Relaxed structures: Fm-3m RbBr(100) on R-3m Ba3P2O8(0001)

6 cells of RbBr(100) on 5 of Ba3P2O8(0001), with [01-1] along [10-10]; the film is strained by −0.4% and −4.2% in the plane and +0.4% along its normal. The learned potential PET-MAD placed the film on the substrate, for up to three pairs of terminations. DFT then relaxed up to 6 Å on each side of the interface, with the rest of the substrate held and the rest of the film rigid, and the same atoms of each slab alone.

The interface (45 Ba, 36 Br, 120 O, 30 P and 36 Rb atoms), relaxed in r2SCAN+rVV10:
267
Lattice="0 9.6562 0 -13.9376 -4.8281 0 0 0 53.76" pbc="T T F"
Ba -11.149 -0.001 7.344
Ba -5.574 -0.001 7.344
Ba -8.362 4.827 7.344
Ba -2.787 4.827 7.344
Ba 0.001 9.655 7.344
O -12.403 -2.487 7.777
O -9.894 -2.497 7.779
O -8.37 0.162 7.771
O -2.795 0.162 7.771
O -12.681 2.331 7.779
O -9.615 2.341 7.777
O -7.106 2.331 7.779
O -4.04 2.342 7.777
O -1.531 2.331 7.779
O -11.158 4.99 7.771
O -5.583 4.99 7.771
O -0.008 4.99 7.771
O -6.828 7.17 7.777
O -4.319 7.159 7.779
O -1.253 7.17 7.777
P -11.152 -3.219 8.314
P -8.364 1.609 8.314
P -2.789 1.609 8.314
P -5.577 6.437 8.314
P -0.002 6.437 8.314
Ba -8.362 -1.606 9.815
Ba -11.149 3.222 9.815
Ba -5.574 3.222 9.815
Ba 0.001 3.222 9.815
Ba -2.787 8.05 9.815
O -11.153 -3.227 9.857
O -11.149 -0.002 9.869
O -5.574 -0.002 9.869
O -8.365 1.602 9.857
O -2.79 1.602 9.857
O -8.362 4.827 9.869
O -2.787 4.827 9.869
O -5.578 6.43 9.857
O -0.003 6.43 9.857
O 0.001 9.655 9.869
P -11.15 0 11.409
P -5.575 0 11.409
P 0 0 11.409
P -8.362 4.828 11.409
P -2.787 4.828 11.409
O -12.41 -0.727 11.93
O -9.89 -0.727 11.93
O -6.835 -0.727 11.93
O -4.315 -0.727 11.93
O -11.15 1.455 11.93
O -5.575 1.455 11.93
O 0 1.455 11.93
O -12.678 4.101 11.93
O -9.622 4.101 11.93
O -7.103 4.101 11.93
O -4.047 4.101 11.93
O -1.528 4.101 11.93
O -8.363 6.283 11.93
O -2.788 6.283 11.93
O -1.26 8.929 11.93
Ba -11.15 -3.219 12.471
Ba -8.363 1.609 12.471
Ba -2.788 1.609 12.471
Ba -5.575 6.438 12.471
Ba 0 6.438 12.471
Ba -8.363 -1.609 14.196
Ba -11.15 3.219 14.196
Ba -5.575 3.219 14.196
Ba 0 3.219 14.196
Ba -2.788 8.047 14.196
O -12.678 -4.101 14.736
O -11.15 -1.455 14.736
O -5.575 -1.455 14.736
O -12.41 0.727 14.736
O -9.89 0.727 14.736
O -6.835 0.727 14.736
O -4.315 0.727 14.736
O -1.26 0.727 14.736
O -8.363 3.373 14.736
O -2.788 3.373 14.736
O -9.622 5.556 14.736
O -7.103 5.556 14.736
O -4.047 5.556 14.736
O -1.528 5.556 14.736
O 0 8.201 14.736
P -11.15 0 15.267
P -5.575 0 15.267
P 0 0 15.267
P -8.363 4.828 15.267
P -2.788 4.828 15.267
Ba -11.15 -3.219 16.817
O -8.363 -1.609 16.833
O -11.15 0 16.801
O -5.575 0 16.801
O 0 0 16.801
Ba -8.363 1.609 16.817
Ba -2.788 1.609 16.817
O -11.15 3.219 16.833
O -5.575 3.219 16.833
O 0 3.219 16.833
O -8.363 4.828 16.801
O -2.788 4.828 16.801
Ba -5.575 6.438 16.817
Ba 0 6.438 16.817
O -2.788 8.047 16.833
P -8.363 -1.609 18.367
P -11.15 3.219 18.367
P -5.575 3.219 18.367
P 0 3.219 18.367
P -2.788 8.047 18.367
O -12.678 -2.337 18.898
O -9.622 -2.337 18.898
O -7.103 -2.337 18.898
O -8.363 -0.155 18.898
O -2.788 -0.155 18.898
O -12.41 2.491 18.898
O -9.89 2.491 18.898
O -6.835 2.491 18.898
O -4.315 2.491 18.898
O -1.26 2.491 18.898
O -11.15 4.674 18.898
O -5.575 4.673 18.898
O 0 4.673 18.898
O -4.047 7.32 18.898
O -1.528 7.319 18.898
Ba -11.15 0 19.438
Ba -5.575 0 19.438
Ba 0 0 19.438
Ba -8.363 4.828 19.438
Ba -2.788 4.828 19.438
Ba -11.15 -3.219 21.163
Ba -8.363 1.609 21.163
Ba -2.788 1.609 21.163
Ba -5.575 6.438 21.163
Ba 0 6.438 21.163
O -11.155 1.764 21.633
O -2.783 6.591 21.633
O -12.673 -0.872 21.729
O -9.624 -0.879 21.722
O -7.094 -0.877 21.717
O -4.049 -0.879 21.7
O -5.579 1.763 21.656
O 0 1.768 21.683
O -9.889 3.949 21.701
O -4.314 3.949 21.722
O -12.418 3.951 21.703
O -6.844 3.952 21.716
O -1.265 3.956 21.729
O -8.359 6.591 21.656
O -1.52 8.78 21.703
P -8.357 -1.619 22.215
P -11.154 3.207 22.195
P -5.581 3.209 22.215
P 0 3.217 22.233
P -2.784 8.036 22.195
O -11.153 3.131 23.731
O -2.786 7.959 23.731
O -11.134 -3.442 23.82
O -8.351 -1.687 23.752
Ba -11.136 0.105 23.825
Ba -5.545 0.067 23.824
Ba 0 0.05 23.831
O -2.802 1.387 23.821
O -8.416 1.497 23.82
O -5.587 3.14 23.752
O 0 3.171 23.771
Ba -8.392 4.895 23.824
Ba -2.801 4.933 23.826
O -5.522 6.325 23.82
O -0.001 6.436 23.841
P -11.156 -3.228 25.35
P -8.362 1.612 25.357
P -2.781 1.6 25.351
P -5.575 6.44 25.357
P 0 6.477 25.381
O -11.145 -1.735 25.702
O -2.791 3.093 25.704
O -5.57 -1.739 25.802
O -8.367 3.089 25.803
O -12.686 0.933 25.946
O -7.091 0.921 25.903
O -6.847 5.75 25.903
O -1.252 5.762 25.947
O 0.001 7.937 25.899
O -12.421 -3.896 25.953
O -9.598 0.913 25.989
O -4.028 0.924 25.99
O -1.516 0.932 25.954
O -4.34 5.741 25.989
O -9.909 5.752 25.989
Ba -8.35 -1.584 26.284
Ba -11.14 3.235 26.262
Ba -5.588 3.244 26.284
Ba 0.001 3.285 26.313
Ba -2.798 8.064 26.263
Rb -13.933 -4.268 28.612
Rb -4.651 0.733 29.024
Rb -9.278 5.559 29.019
Br -11.707 -1.649 29.131
Rb -9.306 0.822 29.128
Rb -13.933 0.908 29.104
Br -2.218 3.177 29.135
Rb -4.619 5.648 29.128
Br -7.034 -1.635 29.345
Br -6.894 3.195 29.348
Br -11.572 3.209 29.48
Br -2.357 8.038 29.479
Br -13.933 -4.093 32.561
Rb -11.637 -1.678 32.561
Br -13.933 0.775 32.588
Br -9.3 0.758 32.596
Br -4.651 0.757 32.564
Rb -2.291 3.15 32.564
Br -9.279 5.584 32.563
Br -4.627 5.586 32.596
Rb -6.97 -1.657 32.698
Rb -6.959 3.172 32.7
Rb -11.614 3.189 32.768
Rb -2.315 8.018 32.767
Rb -13.932 -4.08 36.078
Br -11.609 -1.665 36.078
Br -6.963 -1.666 36.078
Rb -13.932 0.749 36.078
Rb -9.286 0.748 36.078
Rb -4.64 0.749 36.078
Br -11.609 3.163 36.078
Br -6.963 3.163 36.078
Br -2.317 3.163 36.078
Rb -9.286 5.577 36.078
Rb -4.64 5.577 36.078
Br -2.317 7.991 36.078
Br -13.932 -4.08 39.522
Rb -11.609 -1.665 39.522
Rb -6.963 -1.666 39.522
Br -13.932 0.749 39.522
Br -9.286 0.748 39.522
Br -4.64 0.749 39.522
Rb -11.609 3.163 39.522
Rb -6.963 3.163 39.522
Rb -2.317 3.163 39.522
Br -9.286 5.577 39.522
Br -4.64 5.577 39.522
Rb -2.317 7.991 39.522
Rb -13.924 -4.072 42.974
Br -11.603 -1.657 42.969
Br -6.957 -1.657 42.969
Rb -13.924 0.756 42.974
Rb -9.278 0.756 42.974
Rb -4.632 0.756 42.974
Br -11.603 3.171 42.969
Br -6.957 3.171 42.969
Br -2.311 3.171 42.969
Rb -9.278 5.584 42.974
Rb -4.632 5.584 42.974
Br -2.311 8 42.969
Br -13.936 -4.072 46.4
Rb -11.611 -1.66 46.402
Rb -6.965 -1.66 46.402
Br -13.936 0.756 46.4
Br -9.29 0.756 46.4
Br -4.644 0.756 46.4
Rb -11.611 3.168 46.402
Rb -6.965 3.168 46.402
Rb -2.319 3.168 46.402
Br -9.29 5.584 46.4
Br -4.644 5.584 46.4
Rb -2.319 7.996 46.402

The strained slab of Fm-3m RbBr(100) alone (36 Br and 36 Rb atoms), relaxed in r2SCAN+rVV10:
72
Lattice="0 9.6562 0 -13.9376 -4.8281 0 0 0 30.24" pbc="T T F"
Br -11.617 -1.656 6.526
Br -6.971 -1.657 6.529
Rb -9.288 0.754 6.533
Rb -4.646 0.755 6.533
Rb 0.001 0.754 6.512
Br -11.614 3.17 6.534
Br -6.967 3.171 6.529
Br -2.322 3.172 6.524
Rb -9.291 5.583 6.535
Rb -4.646 5.584 6.533
Rb 0.001 5.584 6.544
Br -2.325 7.999 6.533
Br -13.931 -4.076 9.943
Rb -11.608 -1.667 9.947
Rb -2.315 3.161 9.947
Rb -6.958 -1.667 9.953
Br -13.932 0.749 9.97
Br -9.286 0.748 9.964
Br -4.641 0.751 9.963
Rb -11.608 3.164 9.959
Rb -6.965 3.162 9.953
Br -9.285 5.58 9.965
Br -4.639 5.576 9.964
Rb -2.314 7.992 9.957
Rb -13.931 -4.09 13.405
Br -11.608 -1.676 13.405
Br -6.962 -1.676 13.405
Rb -13.931 0.738 13.405
Rb -9.285 0.738 13.405
Rb -4.639 0.738 13.405
Br -11.608 3.152 13.405
Br -6.962 3.152 13.405
Br -2.316 3.152 13.405
Rb -9.285 5.566 13.405
Rb -4.639 5.566 13.405
Br -2.316 7.98 13.405
Br -13.931 -4.09 16.848
Rb -11.608 -1.676 16.848
Rb -6.962 -1.676 16.848
Br -13.931 0.738 16.848
Br -9.285 0.738 16.848
Br -4.639 0.738 16.848
Rb -11.608 3.152 16.848
Rb -6.962 3.152 16.848
Rb -2.316 3.152 16.848
Br -9.285 5.566 16.848
Br -4.639 5.566 16.848
Rb -2.316 7.98 16.848
Rb -13.923 -4.082 20.3
Br -11.602 -1.667 20.295
Br -6.956 -1.667 20.295
Rb -13.923 0.746 20.3
Rb -9.277 0.746 20.3
Rb -4.631 0.746 20.3
Br -11.602 3.161 20.295
Br -6.956 3.161 20.295
Br -2.31 3.161 20.295
Rb -9.277 5.574 20.3
Rb -4.631 5.574 20.3
Br -2.31 7.989 20.295
Br -13.935 -4.083 23.726
Rb -11.61 -1.671 23.729
Rb -6.964 -1.671 23.729
Br -13.935 0.745 23.726
Br -9.289 0.745 23.726
Br -4.643 0.745 23.726
Rb -11.61 3.157 23.729
Rb -6.964 3.157 23.729
Rb -2.318 3.157 23.729
Br -9.289 5.573 23.726
Br -4.643 5.573 23.726
Rb -2.318 7.985 23.729
